Relaxed structures from a DFT study of antisite disorder in TiAl (P4/mmm); long-range order parameter 0.00, where 1 is ordered and 0 random

They can include metastable forms, forms that only their symmetry keeps from distorting, and reference structures, such as a clean host or a free molecule. Many lattices were held, and may come from another functional. Learned potentials proposed many of the starting structures, and made any amorphous part.

A periodic cell (102 Al and 102 Ti atoms), relaxed in PBEsol with the lattice free:
204
Lattice="-0.0793 11.3668 -7.9987 -14.16 -2.7472 -4.0061 -5.7123 8.5472 11.9736" pbc="T T T"
Al -14.208 8.575 -11.931
Al -9.95 10.006 -9.987
Ti -12.792 7.12 -9.912
Ti -12.728 9.925 -9.928
Ti -8.529 11.317 -8.074
Al -14.237 5.715 -7.956
Al -8.482 8.525 -7.953
Ti -5.719 8.496 -8.023
Al -14.189 8.587 -8.003
Ti -11.279 8.606 -7.975
Al -14.174 11.435 -8.032
Al -11.351 5.725 -7.932
Ti -2.867 11.354 -7.947
Al -4.302 9.948 -6.051
Ti -12.801 9.96 -6.078
Al -7.105 9.966 -6.052
Ti -15.658 10.053 -6.099
Al -12.799 4.32 -5.95
Ti -7.042 7.036 -5.989
Al -9.917 7.131 -5.985
Ti -12.788 7.191 -6
Al -4.221 7.162 -6.038
Ti -15.628 7.305 -5.994
Ti -10.004 10.043 -5.99
Ti -12.72 1.458 -5.931
Ti -9.987 4.314 -5.862
Ti -1.454 9.971 -5.949
Ti -1.4 12.809 -5.947
Ti -11.285 8.527 -4.06
Ti -2.989 11.348 -4.053
Al -8.613 11.438 -4.058
Ti -5.752 11.383 -4.072
Al -14.264 11.473 -4.055
Ti -11.458 11.478 -4.123
Ti -14.363 14.235 -4.075
Ti -5.662 2.846 -3.965
Al -14.216 2.939 -3.969
Al -5.712 5.724 -4.015
Ti -14.283 5.806 -3.974
Ti -8.534 5.776 -3.992
Ti -5.732 8.525 -4.048
Ti -14.182 8.61 -3.956
Al -8.504 8.582 -4.011
Al -2.938 8.597 -3.989
Ti -17.054 11.54 -3.964
Al -14.122 0.03 -3.945
Al -11.26 0.089 -3.911
Al -11.375 2.906 -3.935
Ti -8.541 2.864 -3.931
Al -2.845 5.733 -3.938
Ti -11.431 5.762 -3.941
Ti -0.066 5.544 -3.838
Ti -4.166 1.423 -2.058
Ti -9.979 10.072 -2.07
Ti -7.183 12.847 -2.115
Ti -12.812 12.891 -2.066
Al -10.021 12.885 -2.108
Ti -4.377 12.852 -2.067
Al -7.029 1.45 -1.963
Ti -12.834 1.486 -1.976
Al -9.909 1.511 -1.965
Al -15.623 1.568 -2.013
Al -7.157 4.295 -1.996
Al -4.273 4.289 -1.995
Al -15.698 4.371 -2.022
Ti -10.114 4.35 -2
Al -7.1 7.145 -2.015
Ti -15.627 7.192 -2.04
Ti -12.739 7.223 -1.968
Al -9.946 7.205 -2.044
Al -4.343 7.19 -1.986
Al -7.149 10.011 -2.043
Ti -4.392 10.04 -2.001
Al -15.642 10.078 -2
Al -12.779 10.064 -2.031
Ti -15.771 15.731 -2.001
Al -1.426 4.238 -1.876
Ti -12.924 4.397 -1.934
Al -1.508 7.137 -1.947
Ti -15.61 12.96 -1.882
Ti -5.625 0.005 -0.065
Ti -5.562 2.89 -0.113
Al -17.124 5.81 -0.086
Al -8.634 8.626 -0.061
Ti -14.283 8.701 -0.061
Al -8.566 11.441 -0.11
Ti -2.876 11.421 -0.063
Al -11.39 11.511 -0.088
Al -8.588 14.261 -0.112
Ti -11.266 0.103 -0.008
Al -2.8 2.827 0.023
Ti -14.235 2.914 -0.013
Ti -8.501 2.887 -0.042
Al -11.418 2.967 0.003
Al -8.577 5.73 -0.038
Ti -5.742 5.721 -0.028
Ti -3.01 5.666 -0.006
Al -14.253 5.816 -0.017
Al -11.414 5.79 -0.004
Al -17.111 8.629 -0.046
Al -5.782 8.576 -0.021
Ti -2.972 8.594 -0.033
Al -11.428 8.708 -0.016
Ti -17.016 11.427 0.022
Ti -14.204 11.479 0.007
Ti -5.709 11.478 0.028
Al -17.11 14.279 0.022
Al -14.219 14.316 -0.016
Ti -11.399 14.323 -0.039
Ti -5.737 14.378 -0.044
Ti -8.599 17.019 -0.003
Al -17.142 17.087 0.041
Al -14.29 17.095 -0.01
Ti -11.516 17.08 0.082
Ti -4.23 1.415 1.949
Al -15.66 1.539 1.934
Ti -12.793 1.496 1.911
Al -9.939 1.529 1.933
Al -15.704 4.323 1.921
Al -7.092 4.258 1.892
Al -4.35 7.142 1.928
Ti -15.674 7.175 1.902
Al -7.241 7.156 1.883
Ti -12.805 7.286 1.905
Ti -10.019 7.251 1.933
Al -4.298 12.831 1.944
Al -7.141 12.906 1.939
Ti -7.107 1.446 1.957
Ti -4.237 4.211 1.994
Ti -9.987 4.394 1.955
Ti -12.914 4.494 1.985
Ti -15.652 9.923 1.991
Ti -18.485 10.013 2.041
Al -10.003 10.047 1.998
Al -7.194 10.035 1.95
Ti -4.362 9.983 1.968
Al -12.818 10.066 2.008
Al -15.607 12.79 2.012
Al -12.739 12.848 2.045
Al -9.972 12.89 1.965
Ti -12.884 15.638 1.993
Al -15.684 15.658 2.031
Al -10.037 15.677 1.988
Al -7.138 15.662 2.001
Al -4.291 15.66 2.005
Ti -12.832 18.485 1.96
Al -10.009 18.488 1.985
Al -7.171 18.481 2.008
Al -18.498 12.825 2.058
Ti -5.762 11.473 3.842
Al -5.713 2.839 3.92
Ti -8.552 2.923 3.867
Ti -11.423 3.007 3.943
Al -8.597 5.739 3.917
Al -5.742 5.725 3.93
Ti -2.95 5.736 3.939
Al -17.128 5.785 3.905
Al -11.447 5.795 3.944
Ti -5.778 8.549 3.88
Ti -8.528 17.077 3.905
Al -2.831 2.872 3.955
Ti -17.1 2.982 3.956
Ti -14.382 5.699 3.977
Ti -17.052 8.638 4.036
Al -14.249 8.551 3.966
Al -8.634 8.562 3.972
Al -11.367 8.653 3.971
Ti -14.192 11.393 4.006
Ti -17.037 11.458 4.022
Al -8.555 11.457 4.017
Ti -14.198 14.197 4.043
Al -11.386 14.235 4.026
Ti -8.551 14.199 3.984
Al -5.72 14.244 4.03
Ti -11.262 11.482 4.084
Al -5.774 17.055 4.071
Ti -4.461 9.972 5.813
Ti -12.88 4.318 5.94
Ti -9.885 4.266 5.884
Ti -7.098 4.315 5.949
Ti -4.266 4.293 5.875
Ti -7.204 7.202 5.926
Ti -4.382 7.166 5.875
Al -7.145 9.975 5.908
Al -18.478 4.367 5.951
Al -12.831 7.136 6.037
Al -18.48 7.185 5.981
Al -15.622 7.16 6.041
Al -12.769 9.976 6.015
Ti -12.82 12.717 6.012
Al -7.087 12.82 5.973
Ti -9.922 12.924 6.043
Al -9.981 7.103 6.053
Ti -15.564 9.955 6.057
Ti -9.963 10.002 6.08
Ti -7.149 15.572 6.06
Al -5.714 5.762 7.882
Al -5.741 8.562 7.902
Al -8.563 8.51 7.97
Ti -11.351 8.551 8.049
Al -5.691 11.347 7.992
Al -8.518 11.394 7.991
Ti -14.09 8.59 8.067
Al -7.116 9.911 9.982

A periodic cell (102 Al and 102 Ti atoms), relaxed in PBEsol with the lattice free:
204
Lattice="-0.0251 8.5289 -11.8859 -14.2043 -2.793 -3.9564 -5.7421 11.4231 7.9485" pbc="T T T"
Al -9.988 7.105 -13.905
Al -12.893 7.159 -13.863
Ti -11.357 8.486 -11.95
Ti -14.141 5.726 -11.919
Al -11.383 5.685 -11.915
Ti -8.494 8.576 -11.882
Al -5.694 8.557 -11.925
Ti -8.641 5.747 -11.833
Ti -14.279 8.62 -11.786
Ti -2.91 8.603 -11.848
Ti -12.871 4.373 -9.953
Al -9.966 9.981 -9.951
Al -9.975 4.315 -9.855
Ti -7.043 4.466 -9.881
Ti -12.854 7.143 -9.894
Al -1.418 7.121 -9.947
Ti -10.035 7.203 -9.887
Ti -4.354 9.93 -9.888
Al -15.642 9.99 -9.877
Ti -12.704 9.969 -9.945
Al -7.105 10.012 -9.881
Al -1.467 9.988 -9.878
Al -12.783 12.816 -9.896
Ti -15.611 7.037 -9.801
Ti -4.278 7.106 -9.826
Ti -7.057 7.265 -9.819
Al -15.737 12.859 -9.841
Ti -14.282 8.633 -7.975
Ti -17.066 11.383 -7.963
Al -14.22 2.913 -7.918
Ti -11.447 2.89 -7.87
Al -8.523 2.89 -7.933
Al -11.388 5.704 -7.913
Al -2.805 5.681 -7.915
Ti -8.572 5.808 -7.929
Al -5.717 5.793 -7.897
Al -2.859 8.542 -7.894
Al -17.07 8.59 -7.881
Al -11.428 8.579 -7.909
Ti -8.568 8.676 -7.894
Al -14.18 11.416 -7.868
Ti -11.338 11.365 -7.912
Al -8.601 11.45 -7.926
Al -5.721 11.417 -7.895
Al -2.906 11.372 -7.866
Ti -8.638 14.164 -7.915
Al -14.211 14.268 -7.917
Ti -5.741 14.26 -7.904
Ti -17.09 14.358 -7.935
Ti -14.19 5.669 -7.844
Ti -5.746 8.617 -7.808
Ti -11.398 14.155 -7.85
Ti -2.928 14.154 -7.789
Al -10.006 1.467 -5.954
Ti -7.098 1.526 -5.978
Al -4.289 4.267 -5.984
Al -1.414 4.31 -5.972
Ti -7.066 4.353 -6.027
Ti -15.737 12.842 -5.969
Al -18.493 12.888 -5.987
Ti -15.592 15.667 -5.988
Ti -7.198 15.708 -5.952
Ti -4.335 15.7 -5.958
Al -12.845 1.461 -5.948
Al -15.67 4.337 -5.908
Al -12.78 4.31 -5.913
Ti -9.818 4.313 -5.908
Al -9.961 7.142 -5.938
Ti -7.223 7.14 -5.942
Ti -4.27 7.058 -5.95
Al -1.428 7.12 -5.947
Ti -15.587 7.231 -5.899
Al -12.832 7.19 -5.926
Al -4.278 9.947 -5.856
Ti -12.835 9.995 -5.854
Al -9.987 10.042 -5.881
Al -15.631 10.068 -5.86
Ti -7.15 10.068 -5.896
Al -4.351 12.831 -5.861
Ti -10.003 12.88 -5.89
Al -7.159 12.878 -5.884
Ti -18.57 15.628 -5.936
Ti -12.789 15.69 -5.91
Al -10.012 15.676 -5.901
Ti -12.905 12.848 -5.804
Ti -14.204 -2.718 -4.007
Al -8.595 0.028 -4.032
Ti -14.299 0.097 -3.976
Al -2.865 2.841 -4.006
Ti -11.445 2.922 -4.049
Al -8.536 2.93 -3.985
Al -5.665 2.872 -4.047
Ti -0.068 2.948 -3.977
Ti -14.209 5.682 -3.971
Al -5.739 5.698 -3.965
Ti -5.75 8.528 -4.037
Ti -19.925 14.253 -3.96
Al -5.768 17.144 -4.007
Ti -11.54 17.241 -3.961
Al -8.61 17.202 -3.986
Ti -11.537 0.044 -3.88
Ti -14.262 2.862 -3.894
Al -11.386 5.687 -3.921
Al -2.945 5.707 -3.907
Ti -8.596 5.822 -3.923
Al -17.068 8.584 -3.901
Al -14.244 8.602 -3.911
Al -11.339 8.586 -3.919
Ti -8.52 8.626 -3.939
Ti -17.124 11.502 -3.92
Al -11.442 11.479 -3.926
Al -8.496 11.459 -3.918
Ti -14.255 14.329 -3.871
Ti -11.508 14.29 -3.917
Al -8.613 14.297 -3.898
Al -5.717 14.275 -3.939
Ti -17.089 14.36 -3.945
Ti -2.902 8.584 -3.841
Ti -5.671 11.342 -3.831
Ti -14.281 11.517 -3.787
Ti -9.931 1.347 -2.052
Ti -1.541 1.402 -2.06
Ti -7.051 1.497 -2.121
Ti -7.202 -1.366 -2.021
Al -4.285 1.409 -1.973
Ti -4.329 4.127 -1.975
Ti -9.958 4.243 -1.984
Al -15.683 4.312 -1.95
Ti -12.876 4.283 -1.976
Al -7.1 4.298 -1.997
Al -1.508 4.268 -1.98
Ti -15.619 7.088 -1.993
Al -12.826 7.145 -1.969
Al -4.322 7.108 -1.968
Al -9.963 7.173 -1.961
Al -7.121 7.192 -1.955
Al -4.288 9.966 -1.954
Al -18.529 10.054 -1.97
Al -9.985 12.804 -1.955
Al -18.528 12.926 -1.963
Ti -4.273 12.882 -1.961
Al -10.028 15.745 -1.981
Ti -7.204 15.725 -1.999
Ti -15.688 1.542 -1.908
Ti -12.772 1.505 -1.867
Al -15.716 9.984 -1.937
Al -9.969 10.032 -1.927
Al -7.134 10.031 -1.918
Al -12.863 10.051 -1.933
Al -15.701 12.905 -1.892
Ti -12.769 12.872 -1.894
Ti -7.132 12.868 -1.926
Al -11.383 5.777 -0.068
Al -5.719 14.279 -0.062
Al -11.308 2.825 -0.027
Al -8.509 2.834 -0.046
Ti -5.677 2.81 0.016
Ti -2.867 2.845 0.049
Ti -2.86 5.634 0.029
Al -8.516 5.691 -0.031
Ti -5.625 5.753 0.017
Al -14.246 8.523 0.048
Ti -17.053 8.608 -0.006
Ti -2.881 8.555 -0.027
Ti -11.459 8.66 -0.026
Ti -14.34 11.43 0.019
Ti -5.652 11.409 0.005
Ti -17.23 11.457 -0.022
Al -8.559 14.248 -0.032
Al -11.449 14.296 0.007
Al -14.238 2.878 0.057
Al -14.22 5.702 0.058
Al -17.07 5.754 0.053
Al -8.625 8.613 0.1
Al -5.713 8.563 0.095
Ti -11.439 11.432 0.067
Ti -8.595 11.414 0.092
Ti -10.001 4.345 1.924
Al -10.004 12.822 1.948
Al -7.129 4.337 1.955
Ti -4.355 4.328 2.046
Ti -15.586 7.14 1.983
Ti -12.666 7.107 2.013
Al -9.991 7.119 1.979
Ti -7.192 7.118 2.007
Al -4.263 7.098 2.031
Ti -18.559 7.204 1.96
Ti -12.939 9.944 2.004
Ti -10.083 9.93 2.05
Al -15.79 10.028 1.981
Ti -7.127 10.013 1.976
Ti -4.286 9.98 2.044
Al -18.599 10.079 1.977
Al -7.116 12.823 1.966
Al -17.102 8.612 3.941
Al -14.235 8.552 3.936
Al -11.454 11.44 3.908
Al -8.577 11.402 3.884
Ti -5.656 11.538 3.94
Al -11.435 8.54 4.007
Al -8.58 8.508 3.951
Al -5.757 8.573 3.957
Ti -7.158 10.048 5.833
Ti -10 10.029 5.872

A periodic cell (102 Al and 102 Ti atoms), relaxed in PBEsol with the lattice free:
204
Lattice="11.3003 8.4877 -3.9879 -5.6509 11.3404 8.022 8.5125 -2.8341 12.057" pbc="T T T"
Ti 9.759 7.137 -2.148
Ti 9.81 9.922 -2.073
Al 11.195 8.488 -0.066
Ti 0.016 0.018 0.031
Al 2.842 2.823 -0.02
Ti 5.623 5.704 0.046
Al 8.422 5.707 -0.019
Al 5.636 8.465 0.014
Ti 8.338 8.51 -0.015
Ti 8.458 11.344 0.007
Ti 8.493 14.13 0.026
Ti 6.989 4.193 1.946
Ti 12.707 9.905 1.927
Ti 1.538 1.483 1.994
Ti 4.3 1.451 2.037
Al 4.24 4.221 2.036
Al 1.406 4.266 2.003
Ti 1.374 7.103 1.965
Al 9.818 7.132 1.999
Ti 12.586 7.094 1.981
Ti 9.923 9.961 1.965
Ti 7.12 15.553 2.02
Ti 9.879 4.29 2.06
Al 7.003 7.101 2.096
Al 4.226 7.165 2.066
Al 4.331 9.877 2.097
Ti 7.088 9.911 2.077
Ti 7.133 12.699 2.136
Ti 9.909 12.788 2.057
Ti -0.022 2.835 3.88
Al 2.837 0.043 4.007
Al 5.669 2.865 4.028
Ti 8.439 3.007 4.037
Ti 0.079 5.641 4.021
Ti 14.185 5.627 3.989
Al 2.795 5.706 3.981
Ti 5.594 5.661 4.032
Ti 11.193 5.729 3.996
Al 0.02 8.469 4.009
Al 2.823 8.496 4.043
Ti 11.237 8.544 4.027
Al 14.088 8.509 4.004
Al 11.377 11.334 3.998
Al 8.573 11.37 4.037
Ti 5.668 16.965 4.012
Ti 2.828 2.967 4.085
Al 8.494 8.546 4.057
Al 5.729 11.286 4.121
Ti 2.825 14.121 4.115
Ti 5.661 14.054 4.069
Ti 8.55 14.228 4.076
Ti 8.405 5.775 4.163
Ti 5.711 8.453 4.203
Ti 2.908 11.335 4.161
Al 12.68 7.113 5.932
Al 4.245 1.439 6.028
Ti 7.055 1.372 6.017
Ti 1.383 4.224 5.994
Ti 9.825 4.284 6.046
Ti 12.641 4.357 6.024
Al -1.376 7.114 6.02
Ti 15.48 7.091 5.979
Ti 1.383 9.894 6.033
Ti -1.389 9.954 5.957
Al 12.706 12.702 6.009
Al -1.45 12.77 5.959
Ti 1.368 12.76 6.025
Al 9.993 12.819 6.004
Al 4.235 15.6 5.991
Ti 1.354 15.695 6.017
Al 7.041 18.403 6.044
Al 4.247 4.24 6.087
Al 7.016 4.212 6.066
Al 1.396 7.097 6.067
Al 4.247 7.082 6.072
Al 7.113 7.086 6.084
Al 4.248 9.893 6.104
Al 7.121 9.935 6.066
Ti 12.721 9.893 6.13
Al 9.95 9.958 6.08
Ti 7.278 12.71 6.105
Al 4.291 12.76 6.069
Al 7.055 15.565 6.055
Al 9.961 15.648 6.056
Ti 9.935 7.203 6.16
Ti 8.441 2.718 7.931
Ti 11.233 2.788 7.945
Ti 2.838 11.353 7.94
Al 8.496 -0.032 8.009
Ti 2.845 2.832 7.981
Al 14.039 2.868 8.022
Al 2.805 5.632 8.038
Ti 0.062 5.677 7.985
Al 14.087 5.678 7.978
Al 16.956 5.686 7.967
Al -2.801 8.548 8.045
Al 14.138 8.458 8.024
Al 16.983 8.49 8
Al 0.006 11.32 8.047
Ti -2.825 11.354 8.039
Ti 5.736 11.37 8.039
Ti -0.036 14.121 8.023
Ti 2.883 14.246 8
Ti 5.721 14.158 8.002
Ti 5.546 17 7.963
Ti 5.625 0.059 8.067
Ti 5.666 2.802 8.146
Al 5.596 5.592 8.095
Al 8.469 5.653 8.059
Al 11.293 5.65 8.055
Ti 0.002 8.541 8.096
Al 2.791 8.473 8.056
Al 5.679 8.537 8.065
Al 8.507 8.504 8.144
Al 11.351 8.49 8.1
Al 8.522 11.311 8.094
Al 11.334 11.339 8.104
Al 14.11 11.294 8.061
Al 11.342 14.138 8.081
Al 8.538 14.201 8.07
Ti 8.415 17.019 8.095
Al 7.132 -1.399 10.049
Ti 4.254 1.421 10.049
Al 9.911 1.381 10.008
Ti 12.733 1.407 10
Al 9.873 4.232 10.007
Al 12.686 4.181 10.026
Ti 15.474 4.251 9.976
Ti 15.529 7.008 9.959
Ti 12.744 9.845 9.999
Ti 1.5 9.919 10.022
Al 4.316 9.961 10.044
Ti 1.434 12.765 10.027
Ti 7.169 12.774 9.963
Al 7.112 1.377 10.052
Al 7.054 4.198 10.05
Ti 4.16 4.313 10.123
Ti 1.485 7.02 10.069
Ti 6.952 7 10.053
Ti 12.794 7.009 10.051
Al 4.255 7.109 10.095
Ti 9.952 7.163 10.062
Ti 15.521 9.835 10.075
Ti 7.084 9.878 10.076
Ti 4.28 12.794 10.057
Ti 9.932 15.518 10.079
Ti 7.052 15.633 10.07
Ti -1.356 9.988 10.153
Al 9.893 9.968 10.15
Al 9.926 12.748 10.154
Al 12.728 12.691 10.171
Al 5.614 2.812 12.037
Ti 8.485 5.658 11.995
Ti 11.369 5.66 12.02
Al 5.742 11.348 12.014
Al 2.846 11.385 12.024
Ti 8.574 -0.003 12.077
Al 8.466 2.839 12.06
Al 11.294 2.821 12.051
Al 2.795 5.637 12.081
Al 5.664 5.646 12.088
Ti 14.215 8.329 12.055
Ti 0.057 8.378 12.07
Al 11.433 8.427 12.051
Al 2.901 8.501 12.057
Ti 5.818 8.485 12.117
Ti 8.612 8.489 12.134
Al 0.052 11.295 12.054
Al 11.358 11.277 12.129
Ti 14.179 11.308 12.092
Ti 5.739 14.209 12.064
Al 8.49 14.17 12.082
Ti 14.173 14.212 12.067
Ti 11.416 16.937 12.081
Ti 8.506 11.36 12.162
Ti 11.301 14.107 12.156
Al 7.099 1.405 14.037
Ti 4.192 4.193 14
Al 4.32 7.054 14.034
Ti -1.424 9.934 13.997
Al 1.41 9.897 14.039
Al 4.34 9.923 14.027
Ti 4.235 12.769 13.974
Al 9.844 15.594 14.019
Al 7.101 4.227 14.065
Ti 10.095 7.027 14.073
Al 1.442 7.058 14.113
Al 7.197 7.065 14.097
Al 10.021 9.849 14.13
Ti 12.837 9.789 14.115
Al 7.147 9.894 14.104
Al 9.951 12.688 14.1
Al 12.8 12.654 14.114
Al 7.053 12.796 14.077
Al 12.793 15.533 14.124
Ti 5.667 5.598 16.048
Ti 5.666 8.423 16.015
Ti 5.574 11.38 16.022
Al 11.311 14.101 16.046
Al 8.587 8.437 16.066
Al 2.924 8.529 16.07
Al 8.49 11.365 16.085
Ti 4.356 9.938 18.047
Al 4.318 7.087 18.076
